Relaxed surfaces of CuLaO2 (R-3m)

Miller indices refer to the conventional cell with roughly a = 3.8 Å, c = 17.1 Å. A slab's termination, or an adsorbate's site, needn't be the most stable one. Unless it was free, the lattice is the bulk crystal's, which may come from another functional.

A (01-12) slab (5 Cu, 5 La and 10 O atoms), relaxed in r2SCAN:
20
Lattice="3.8527 0 0 0 6.0538 0 0 0 29.3716" pbc="T T F"
O 0 1.868 8.033
La 1.926 0.679 8.562
Cu 0 3.556 8.611
O 0 5.269 9.141
O 1.926 0.697 10.917
Cu 1.926 2.368 11.581
La 0 5.361 11.565
O 1.926 4.033 12.248
O 0 5.535 14.018
Cu 0 1.15 14.686
La 1.926 4.177 14.686
O 0 2.818 15.354
O 1.926 4.321 17.123
La 0 2.992 17.806
Cu 1.926 5.985 17.791
O 1.926 1.602 18.454
O 0 3.085 20.231
La 1.926 1.621 20.81
Cu 0 4.797 20.761
O 0 0.431 21.339
